Relaxed point defects in AgInS2 (I-42d)

Each is one defect in a periodic cell, named by the atoms that it adds and removes. Nearby atoms may have rearranged, and its site needn't be the most stable one. Unless it was free, the lattice is the bulk crystal's, which may come from another functional.

Ag in place of one S atom (Ag13In12S23, charge -1), loosely relaxed in r2SCAN+rVV10:
48
Lattice="2.9341 -8.8023 -5.6305 2.9341 8.8023 -5.6305 8.8023 -2.9341 5.6305" pbc="T T T"
In 8.391 -0.341 -8.716
Ag 5.932 -2.794 -8.572
S 4.652 1.388 -7.267
S 4.483 -4.39 -7.214
S 7.364 -1.675 -6.793
Ag 3.107 -2.834 -5.817
In 11.656 -0.116 -5.813
Ag 8.899 2.704 -5.681
Ag 3.083 2.766 -5.744
In 5.912 -0.077 -5.642
In 5.97 5.728 -5.605
Ag 9.012 -3.145 -5.527
In 5.285 -5.756 -5.174
Ag 3.529 8.325 -5.192
S 13.053 -4.42 -4.328
S 7.278 -4.4 -4.188
S 4.443 -1.425 -4.15
S 10.33 -1.435 -4.187
S 7.152 1.504 -4.179
S 4.435 4.335 -4.247
Ag 3.618 -7.204 -3.469
Ag 3.181 -4.585 -3.492
In 6.013 -2.858 -2.793
In 11.759 -2.93 -2.845
Ag 8.755 0.064 -2.834
In 11.613 2.961 -2.82
Ag 8.622 -5.976 -2.733
Ag 3.033 0.135 -2.676
In 5.668 2.858 -2.656
Ag 8.983 5.925 -2.579
S 7.141 -7.69 -1.604
S 10.236 -4.314 -1.478
S 1.592 -1.676 -1.496
S 7.392 4.203 -1.463
S 4.528 -4.379 -1.432
S 10.311 1.462 -1.362
S 7.339 -1.418 -1.302
S 10.533 -10.301 -1.164
S 4.161 1.696 -1.097
In 8.8 -2.944 0.014
Ag 5.594 -0.019 0.033
In 8.722 2.773 0.044
S 9.894 -7.068 1.038
S 7.284 -4.379 1.371
S 10.254 -1.498 1.391
S 4.389 -1.68 1.525
S 7.312 1.343 1.468
In 8.837 -0.033 2.862

Ag in place of one S atom (Ag13In12S23, charge -3), loosely relaxed in r2SCAN+rVV10:
48
Lattice="2.9341 -8.8023 -5.6305 2.9341 8.8023 -5.6305 8.8023 -2.9341 5.6305" pbc="T T T"
S 5.228 -0.566 -10.014
Ag 5.815 -2.519 -8.548
In 8.54 0.312 -8.126
Ag 5.435 2.982 -7.708
S 4.413 -4.278 -7.373
S 4.171 1.081 -6.801
S 7.449 -1.591 -6.716
In 5.379 -6.108 -5.752
Ag 2.942 -3.106 -5.648
In 5.868 -0.186 -5.518
In 11.848 -0.192 -5.52
Ag 8.879 2.768 -5.501
In 5.876 5.909 -5.479
Ag 8.891 -3.235 -5.355
S 7.059 -4.673 -4.301
S 4.391 4.426 -4.18
S 4.387 -1.61 -4.115
S 10.399 -1.555 -4.058
S 7.226 1.386 -4.145
Ag 3.776 -7.401 -4.027
In 11.919 -3.331 -3.061
Ag 8.776 -6.002 -2.943
Ag 2.944 0.146 -2.879
In 5.828 -3.169 -2.833
In 11.707 2.806 -2.777
In 5.852 2.964 -2.769
Ag 8.883 0.022 -2.672
S 10.21 -10.175 -1.641
S 1.624 -1.683 -1.567
S 10.272 -4.491 -1.458
S 7.315 -1.691 -1.481
S 7.372 4.359 -1.466
S 4.389 1.569 -1.402
S 7.542 -7.452 -1.196
S 4.405 -4.424 -1.203
S 10.15 1.705 -1.248
Ag 0.682 0.534 -0.938
In 8.873 -3.021 -0.066
Ag 5.689 -0.268 -0.128
Ag 11.716 0.092 -0.087
In 8.798 3.339 0.459
S 7.211 1.353 1.109
S 10.127 -1.422 1.345
S 7.464 -4.422 1.439
S 10.327 -7.505 1.559
S 4.135 -1.32 1.552
Ag 5.747 -2.941 2.636
In 8.669 0.19 2.646

Ag in place of one S atom (Ag13In12S23, charge +2, atomic moments summing to 0.6 μB), loosely relaxed in r2SCAN+rVV10:
48
Lattice="2.9341 -8.8023 -5.6305 2.9341 8.8023 -5.6305 8.8023 -2.9341 5.6305" pbc="T T T"
Ag 6.145 0.396 -8.857
Ag 5.924 -3.088 -8.292
Ag 5.535 3.133 -8.102
S 4.205 -4.371 -6.961
S 7.394 -1.487 -6.976
S 4.417 1.205 -7.046
In 6.253 -5.27 -6.102
Ag 3.062 2.966 -5.736
Ag 8.813 -3.102 -5.576
In 5.942 -0.107 -5.509
S 10.316 -1.496 -4.269
S 7.399 1.442 -4.292
S 4.498 4.381 -4.212
S 13.147 -4.494 -4.131
S 7.269 -4.441 -4.083
S 4.427 -1.426 -4.116
In 5.87 -8.757 -2.897
In 6.015 2.901 -2.912
Ag 8.862 -5.995 -2.805
In 11.588 -3.021 -2.842
Ag 8.836 -0.042 -2.794
Ag 2.89 0.132 -2.779
In 5.823 -2.912 -2.748
S 10.341 1.511 -1.471
S 10.336 -10.143 -1.418
S 7.336 -7.411 -1.429
S 4.396 -4.375 -1.37
S 10.169 -4.367 -1.393
S 1.51 -1.501 -1.423
S 7.303 -1.475 -1.401
S 4.445 1.621 -1.438
S 7.392 4.345 -1.435
Ag 11.408 5.577 -0.273
In 8.854 2.878 -0.079
In 8.792 -8.81 -0.02
Ag 5.99 -5.827 -0.024
In 2.95 -2.913 0.022
In 8.767 -2.878 -0.001
Ag 5.832 0.034 0.019
Ag 11.64 -5.692 0.142
S 10.282 -1.416 1.308
S 10.219 -7.35 1.385
S 7.396 -4.344 1.432
S 4.375 -1.459 1.41
S 7.434 1.47 1.35
In 8.859 -0.003 2.721
In 8.835 -5.833 2.767
Ag 5.91 -2.859 2.853

Ag in place of one In atom (Ag13In11S24, charge -2), relaxed in r2SCAN+rVV10:
48
Lattice="2.9341 -8.8023 -5.6305 2.9341 8.8023 -5.6305 8.8023 -2.9341 5.6305" pbc="T T T"
Ag 5.844 0.014 -11.203
Ag 5.916 -2.937 -8.434
In 8.766 -0.081 -8.446
Ag 5.838 2.934 -8.45
S 7.323 -1.405 -7.081
S 4.407 1.44 -7.065
S 4.389 -4.458 -7.048
Ag 8.718 -2.908 -5.69
Ag 2.968 2.887 -5.66
In 5.886 -5.852 -5.642
Ag 2.97 -2.901 -5.59
Ag 5.859 0.008 -5.603
In 11.676 0.003 -5.636
Ag 8.809 2.893 -5.558
In 5.885 5.814 -5.628
S 10.293 -1.495 -4.261
S 4.49 -7.321 -4.236
S 7.261 -4.392 -4.21
S 13.124 -4.408 -4.189
S 4.422 -1.468 -4.185
S 7.332 1.446 -4.189
S 4.481 4.365 -4.218
In 5.958 2.883 -2.863
Ag 8.803 -5.853 -2.812
In 5.788 -2.905 -2.843
In 11.773 -2.844 -2.786
Ag 2.918 -0.052 -2.788
Ag 8.823 0.002 -2.807
In 11.742 2.917 -2.799
Ag 8.78 5.862 -2.815
S 7.324 -7.403 -1.456
S 10.254 -10.201 -1.403
S 4.423 -4.388 -1.392
S 10.289 -4.332 -1.43
S 7.348 -1.566 -1.415
S 10.278 1.537 -1.369
S 4.394 1.555 -1.437
S 7.323 4.355 -1.381
S 1.438 -1.552 -1.349
Ag 5.885 0.022 -0.064
In 8.828 -2.946 -0.012
In 8.805 2.967 0
S 4.371 -1.467 1.348
S 10.179 -7.326 1.369
S 7.423 -4.394 1.421
S 10.206 -1.469 1.425
S 7.397 1.468 1.395
In 8.796 0.001 2.816

Ag in place of one In atom (Ag13In11S24, charge -1, atomic moments summing to 0.8 μB), relaxed in r2SCAN+rVV10:
48
Lattice="2.9341 -8.8023 -5.6305 2.9341 8.8023 -5.6305 8.8023 -2.9341 5.6305" pbc="T T T"
Ag 5.852 0.017 -11.212
In 8.781 -0.05 -8.459
Ag 5.924 -2.954 -8.45
Ag 5.821 2.927 -8.443
S 7.298 -1.379 -7.097
S 4.427 1.397 -7.052
S 4.395 -4.451 -7.041
Ag 8.712 -2.878 -5.708
Ag 2.977 2.883 -5.676
In 5.884 -5.853 -5.636
Ag 2.959 -2.914 -5.582
Ag 5.872 0.008 -5.599
In 11.694 -0.004 -5.642
Ag 8.795 2.903 -5.576
In 5.886 5.829 -5.632
S 4.478 -7.313 -4.227
S 7.267 -4.373 -4.219
S 13.14 -4.414 -4.199
S 4.42 -1.463 -4.197
S 10.297 -1.49 -4.245
S 7.322 1.466 -4.192
S 4.486 4.356 -4.223
Ag 8.792 -5.848 -2.819
In 5.8 -2.897 -2.837
In 11.76 -2.892 -2.795
Ag 2.921 -0.054 -2.792
Ag 8.807 0.013 -2.821
In 5.941 2.888 -2.824
In 11.745 2.925 -2.798
Ag 8.791 5.857 -2.824
S 10.261 -10.207 -1.408
S 7.326 -7.398 -1.44
S 4.417 -4.382 -1.401
S 10.282 -4.346 -1.417
S 7.352 -1.555 -1.416
S 1.443 -1.546 -1.355
S 4.389 1.542 -1.424
S 10.277 1.52 -1.379
S 7.324 4.371 -1.375
Ag 5.883 0.011 -0.053
In 8.826 -2.94 -0.003
In 8.799 2.954 0.01
S 10.186 -7.344 1.392
S 7.42 -4.404 1.413
S 4.365 -1.47 1.366
S 10.219 -1.465 1.421
S 7.39 1.464 1.401
In 8.802 0.003 2.82

In in place of one S atom (Ag12In13S23, charge +1), relaxed in r2SCAN+rVV10:
48
Lattice="2.9341 -8.8023 -5.6305 2.9341 8.8023 -5.6305 8.8023 -2.9341 5.6305" pbc="T T T"
In 6.063 0.974 -9.398
Ag 5.935 -3.031 -8.144
Ag 5.368 3.326 -7.971
S 7.37 -0.99 -7.445
S 4.259 1.297 -6.996
S 4.603 -4.74 -6.807
Ag 8.561 -2.668 -5.957
Ag 3.136 -3.025 -5.715
In 5.949 -0.01 -5.649
In 11.715 0.014 -5.621
Ag 2.941 3.024 -5.616
In 6.066 -6.208 -5.301
S 7.391 -4.291 -4.334
S 4.544 -1.486 -4.264
S 10.267 -1.525 -4.333
S 7.299 1.491 -4.242
S 4.462 4.431 -4.185
S 13.054 -4.602 -4.076
In 6.212 -8.335 -3.259
Ag 8.8 -5.757 -2.854
In 11.544 -3.022 -2.851
Ag 3.028 -0.01 -2.855
Ag 8.806 -0.026 -2.856
In 5.939 -2.96 -2.843
In 5.857 2.912 -2.805
Ag 8.81 5.804 -2.626
S 10.298 -10.167 -1.375
S 7.412 -7.287 -1.363
S 4.429 -4.348 -1.41
S 7.407 -1.571 -1.421
S 1.524 -1.52 -1.413
S 4.511 1.415 -1.399
S 10.246 1.525 -1.438
S 10.299 -4.427 -1.293
S 7.256 4.327 -1.322
Ag 11.245 5.358 -0.393
In 8.836 -2.941 0.043
Ag 5.978 -0.076 0.045
In 8.702 2.826 0.006
Ag 5.907 -5.829 0.054
In 2.98 -2.919 0.059
S 10.207 -7.265 1.362
S 10.281 -1.474 1.41
S 7.382 -4.344 1.463
S 4.443 -1.534 1.46
S 7.416 1.396 1.535
In 8.785 -5.843 2.813
In 8.947 -0.018 2.885

In in place of one S atom (Ag12In13S23, charge +3), loosely relaxed in r2SCAN+rVV10:
48
Lattice="2.9341 -8.8023 -5.6305 2.9341 8.8023 -5.6305 8.8023 -2.9341 5.6305" pbc="T T T"
In 6.398 0.794 -9.229
Ag 5.858 -3.175 -8.394
In 9.048 -0.335 -8.156
Ag 5.42 3.285 -8.029
S 4.502 1.157 -7.144
S 7.287 -1.574 -6.976
S 4.204 -4.4 -6.926
In 6.271 -5.279 -6.095
Ag 3.099 2.894 -5.818
In 11.763 0.038 -5.554
In 5.828 5.881 -5.602
Ag 8.81 -3.1 -5.541
In 5.934 -0.096 -5.475
S 10.333 -1.498 -4.258
S 7.415 1.423 -4.274
S 4.483 4.326 -4.242
S 7.256 -4.461 -4.065
S 13.149 -4.512 -4.149
S 4.415 -1.406 -4.096
In 11.581 -3.067 -2.852
In 6.018 2.889 -2.908
Ag 8.841 -6.024 -2.824
In 5.82 -2.911 -2.756
Ag 8.841 -0.071 -2.769
Ag 2.863 0.135 -2.75
S 10.347 1.497 -1.467
S 10.291 -10.077 -1.436
S 7.328 -7.406 -1.36
S 10.137 -4.379 -1.411
S 4.383 -4.35 -1.351
S 1.469 -1.463 -1.38
S 7.285 -1.476 -1.395
S 4.438 1.614 -1.446
S 7.376 4.34 -1.421
Ag 11.269 5.601 -0.354
In 8.832 2.847 -0.083
Ag 5.937 -5.804 0.011
In 8.768 -2.866 -0.008
Ag 5.843 0.069 -0.011
Ag 11.689 -5.625 0.08
S 10.306 -1.419 1.287
S 10.246 -7.251 1.388
S 7.384 -4.327 1.423
S 4.395 -1.476 1.372
S 7.43 1.451 1.367
In 8.899 -0.003 2.706
In 8.799 -5.794 2.792
Ag 5.915 -2.88 2.886

In in place of one S atom (Ag12In13S23, charge -1), loosely relaxed in r2SCAN+rVV10:
48
Lattice="2.9341 -8.8023 -5.6305 2.9341 8.8023 -5.6305 8.8023 -2.9341 5.6305" pbc="T T T"
Ag 6.134 -2.779 -8.459
In 8.606 0.175 -8.461
Ag 5.307 3.199 -7.951
S 4.515 -4.303 -7.244
S 7.541 -1.537 -6.835
S 4.395 1.206 -6.832
Ag 3.083 -2.952 -5.709
Ag 2.988 2.987 -5.683
In 5.619 -5.911 -5.53
Ag 9.014 -3.078 -5.454
In 6.017 -0.171 -5.528
S 13.156 -4.525 -4.261
S 4.524 4.416 -4.283
In 3.55 -7.326 -4.199
S 7.299 -4.441 -4.246
S 10.479 -1.471 -4.165
S 7.324 1.473 -4.218
S 4.469 -1.501 -4.132
Ag 8.76 -5.903 -2.791
In 5.931 -3.016 -2.828
In 11.83 -3.018 -2.817
Ag 8.821 -0.051 -2.837
Ag 3.036 0.132 -2.792
In 5.873 2.928 -2.821
S 10.264 -10.108 -1.606
S 10.32 1.536 -1.481
S 7.415 4.325 -1.463
S 7.42 -7.468 -1.352
S 4.417 -4.41 -1.411
S 10.296 -4.376 -1.425
S 1.533 -1.47 -1.441
S 7.335 -1.534 -1.412
S 4.409 1.653 -1.364
Ag 11.332 5.591 -0.442
Ag 5.778 -0.027 -0.065
In 8.927 -8.8 0.025
Ag 5.967 -5.918 -0.018
In 3.022 -2.895 -0.002
In 8.869 -2.904 -0.046
In 8.777 2.849 -0.045
S 7.34 1.441 1.338
S 10.269 -7.209 1.413
S 7.406 -4.33 1.363
S 4.291 -1.404 1.425
S 10.258 -1.43 1.364
Ag 5.812 -2.883 2.74
In 8.893 0.126 2.737
In 8.805 -5.766 2.781

In in place of one S atom (Ag12In13S23, charge +2, atomic moments summing to 0.7 μB), relaxed in r2SCAN+rVV10:
48
Lattice="2.9341 -8.8023 -5.6305 2.9341 8.8023 -5.6305 8.8023 -2.9341 5.6305" pbc="T T T"
In 6.135 0.883 -9.27
Ag 5.97 -3.075 -8.166
Ag 5.434 3.348 -8.051
S 7.337 -1.036 -7.372
S 4.331 1.305 -7.086
S 4.566 -4.703 -6.829
Ag 8.58 -2.766 -5.951
Ag 3.098 -3.019 -5.698
Ag 2.969 2.975 -5.671
In 5.921 -0.003 -5.585
In 11.702 0.018 -5.622
In 5.883 5.886 -5.563
In 6.013 -6.157 -5.354
S 10.249 -1.524 -4.354
S 7.348 -4.321 -4.307
S 4.505 -1.485 -4.243
S 7.285 1.508 -4.225
S 4.453 4.393 -4.194
S 13.083 -4.582 -4.059
In 6.186 -8.427 -3.142
Ag 8.85 -5.748 -2.892
In 11.519 -3.02 -2.869
Ag 8.83 -0.002 -2.888
In 5.922 -2.94 -2.823
Ag 2.994 -0.02 -2.824
In 5.838 2.902 -2.767
Ag 8.811 5.842 -2.644
S 7.433 -1.555 -1.454
S 10.304 -10.144 -1.384
S 7.434 -7.256 -1.389
S 4.427 -4.328 -1.382
S 1.483 -1.506 -1.38
S 4.478 1.39 -1.356
S 10.264 1.517 -1.441
S 10.297 -4.411 -1.298
S 7.285 4.325 -1.336
Ag 11.245 5.454 -0.321
Ag 5.907 -5.853 0.033
In 8.826 -2.93 0.036
Ag 6.023 -0.097 0.009
In 8.737 2.827 -0.001
S 10.183 -7.248 1.351
S 7.357 -4.331 1.448
S 4.443 -1.505 1.439
S 10.308 -1.479 1.387
S 7.427 1.401 1.509
In 8.766 -5.816 2.814
In 8.959 -0.016 2.845

In in place of one Ag atom (Ag11In13S24, charge +2), relaxed in r2SCAN+rVV10:
48
Lattice="2.9341 -8.8023 -5.6305 2.9341 8.8023 -5.6305 8.8023 -2.9341 5.6305" pbc="T T T"
Ag 5.876 -2.947 -8.428
In 8.815 -0.088 -8.379
S 4.368 -4.434 -7.043
S 7.3 -1.431 -7.008
S 4.439 1.426 -7.046
In 5.898 -5.823 -5.712
Ag 8.745 -2.982 -5.593
Ag 2.934 -2.897 -5.62
In 5.862 0.011 -5.596
In 11.686 0.032 -5.581
Ag 2.962 2.903 -5.613
In 5.917 5.827 -5.559
S 4.448 -7.374 -4.25
S 7.227 -4.439 -4.19
S 13.152 -4.366 -4.248
S 4.436 -1.455 -4.214
S 10.299 -1.488 -4.249
S 7.296 1.479 -4.231
S 4.444 4.401 -4.213
In 11.653 2.907 -2.881
Ag 8.799 -5.859 -2.811
Ag 2.923 -5.845 -2.825
In 5.854 -2.907 -2.815
In 11.705 -2.852 -2.763
Ag 2.938 -0.003 -2.79
Ag 8.799 -0.001 -2.818
In 5.875 2.921 -2.829
Ag 8.775 5.852 -2.814
S 10.309 -10.215 -1.402
S 7.338 -7.403 -1.436
S 10.286 -4.351 -1.443
S 4.373 -4.328 -1.431
S 1.424 -1.524 -1.383
S 7.334 -1.515 -1.419
S 4.409 1.515 -1.41
S 10.296 1.493 -1.403
S 7.313 4.354 -1.4
In 8.799 -2.942 -0.051
In 8.773 2.891 -0.082
Ag 5.862 -5.856 -0.022
Ag 5.915 0.031 -0.003
In 11.73 5.867 -0.002
S 10.214 -7.311 1.396
S 7.372 -4.374 1.38
S 10.236 -1.518 1.38
S 4.374 -1.437 1.4
S 7.418 1.488 1.427
In 8.895 0.016 2.727

In in place of one Ag atom (Ag11In13S24, charge +1, atomic moments summing to 0.7 μB), relaxed in r2SCAN+rVV10:
48
Lattice="2.9341 -8.8023 -5.6305 2.9341 8.8023 -5.6305 8.8023 -2.9341 5.6305" pbc="T T T"
Ag 5.888 -2.946 -8.436
In 8.821 -0.049 -8.393
S 4.389 -4.443 -7.041
S 7.318 -1.42 -7.02
S 4.425 1.418 -7.045
In 5.901 -5.823 -5.672
Ag 8.774 -2.957 -5.611
Ag 2.942 -2.91 -5.628
In 5.864 0.003 -5.609
In 11.691 0.033 -5.615
Ag 2.954 2.915 -5.622
In 5.923 5.814 -5.597
S 4.481 -7.341 -4.223
S 7.264 -4.405 -4.198
S 13.108 -4.415 -4.199
S 4.443 -1.457 -4.216
S 10.314 -1.473 -4.237
S 7.285 1.472 -4.224
S 4.452 4.4 -4.221
In 11.695 2.902 -2.87
Ag 2.914 -5.856 -2.833
Ag 8.802 -5.86 -2.814
In 5.856 -2.918 -2.815
In 11.696 -2.885 -2.765
Ag 2.935 0.013 -2.802
Ag 8.804 0.004 -2.816
In 5.867 2.923 -2.824
Ag 8.784 5.858 -2.811
S 10.267 -10.166 -1.439
S 7.326 -7.374 -1.42
S 4.401 -4.36 -1.435
S 10.266 -4.35 -1.41
S 1.485 -1.567 -1.42
S 7.331 -1.516 -1.416
S 4.402 1.521 -1.406
S 10.288 1.511 -1.402
S 7.316 4.356 -1.412
In 8.761 2.899 -0.055
Ag 5.86 -5.861 -0.003
In 8.785 -2.941 -0.026
Ag 5.884 0.007 -0.004
In 11.721 5.857 -0.015
S 10.219 -7.332 1.381
S 7.376 -4.387 1.405
S 4.351 -1.458 1.405
S 10.223 -1.494 1.385
S 7.381 1.474 1.408
In 8.861 0.033 2.741

One Ag vacancy (Ag23In24S48, charge -1), relaxed in r2SCAN+rVV10:
95
Lattice="-8.8023 -8.8023 -5.6305 8.8023 -8.8023 -5.6305 5.8682 -5.8682 11.2609" pbc="T T T"
S 1.448 -16.294 -10.012
Ag 0.087 -14.777 -8.555
S 1.469 -19.021 -7.054
S 1.451 -13.167 -7.08
S -4.428 -13.111 -7.021
In 0.007 -17.601 -5.664
In -5.923 -11.672 -5.656
In 0.003 -11.748 -5.657
Ag 2.941 -14.651 -5.639
In 5.923 -11.696 -5.606
S 7.353 -10.127 -4.39
S 4.464 -19.1 -4.199
S 1.414 -16.141 -4.231
S -1.403 -13.208 -4.231
S 4.487 -13.189 -4.236
S -4.469 -10.282 -4.209
S 1.41 -10.277 -4.238
S -1.41 -7.338 -4.235
S 4.468 -7.32 -4.209
Ag 8.725 -11.629 -2.927
In -5.919 -8.78 -2.874
In 5.927 -8.828 -2.889
Ag 2.94 -17.61 -2.816
In 0.002 -14.681 -2.82
In 5.876 -14.658 -2.815
Ag -2.936 -11.743 -2.817
Ag 2.952 -11.738 -2.819
In 0 -8.807 -2.827
Ag -2.955 -5.878 -2.813
Ag 2.937 -5.853 -2.816
S -1.461 -16.078 -1.395
S 4.405 -16.067 -1.403
S 1.468 -13.262 -1.413
S 7.373 -13.244 -1.441
S -1.47 -10.206 -1.407
S 4.443 -10.202 -1.441
S -4.432 -7.417 -1.419
S 1.464 -7.394 -1.413
S 7.336 -7.392 -1.43
S -1.487 -4.344 -1.423
S 4.55 -22.015 -1.245
Ag 0.019 -17.605 0.009
Ag 5.864 -17.632 0.001
In 2.926 -14.671 0.011
In 8.818 -14.656 0.003
Ag -0.014 -11.741 0.012
Ag 5.889 -11.741 -0.015
Ag 11.725 -11.733 0
In -2.965 -8.818 0.001
In 2.967 -8.801 -0.036
Ag 5.866 -5.869 -0.029
Ag -0.004 -5.847 -0.002
S 4.342 -19.093 1.42
S 1.505 -16.11 1.444
S 7.402 -16.137 1.398
S -1.527 -13.201 1.43
S 4.347 -13.192 1.401
S 10.235 -13.219 1.445
S 1.548 -10.259 1.385
S 7.418 -10.264 1.403
S -1.544 -7.338 1.393
S 4.351 -7.333 1.402
S 1.521 -4.38 1.412
In 2.923 -17.62 2.805
In 8.816 -17.608 2.814
Ag 5.878 -14.665 2.82
In 2.923 -11.739 2.822
In 8.824 -11.723 2.824
Ag 0.007 -8.795 2.803
Ag 5.88 -8.801 2.812
In 2.938 -5.85 2.802
Ag -0.115 -14.759 2.921
Ag 11.834 -14.582 2.933
In -2.962 -11.777 2.88
S 4.389 -16.197 4.219
S 10.291 -16.202 4.213
S 1.434 -13.143 4.205
S 7.345 -13.123 4.236
S -1.454 -10.327 4.207
S 4.407 -10.328 4.221
S 10.296 -10.342 4.244
S 1.478 -7.27 4.221
S 4.41 -4.468 4.236
Ag 2.893 -14.667 5.623
Ag 8.834 -14.672 5.628
In 11.783 -11.79 5.609
Ag 2.931 -8.813 5.648
In -0.069 -11.785 5.655
In 5.882 -11.711 5.655
In 5.869 -5.874 5.666
S 1.378 -10.3 7.022
S 7.268 -10.23 7.068
S 4.445 -7.337 7.06
In 5.884 -8.75 8.513
S 7.173 -7.315 10.019
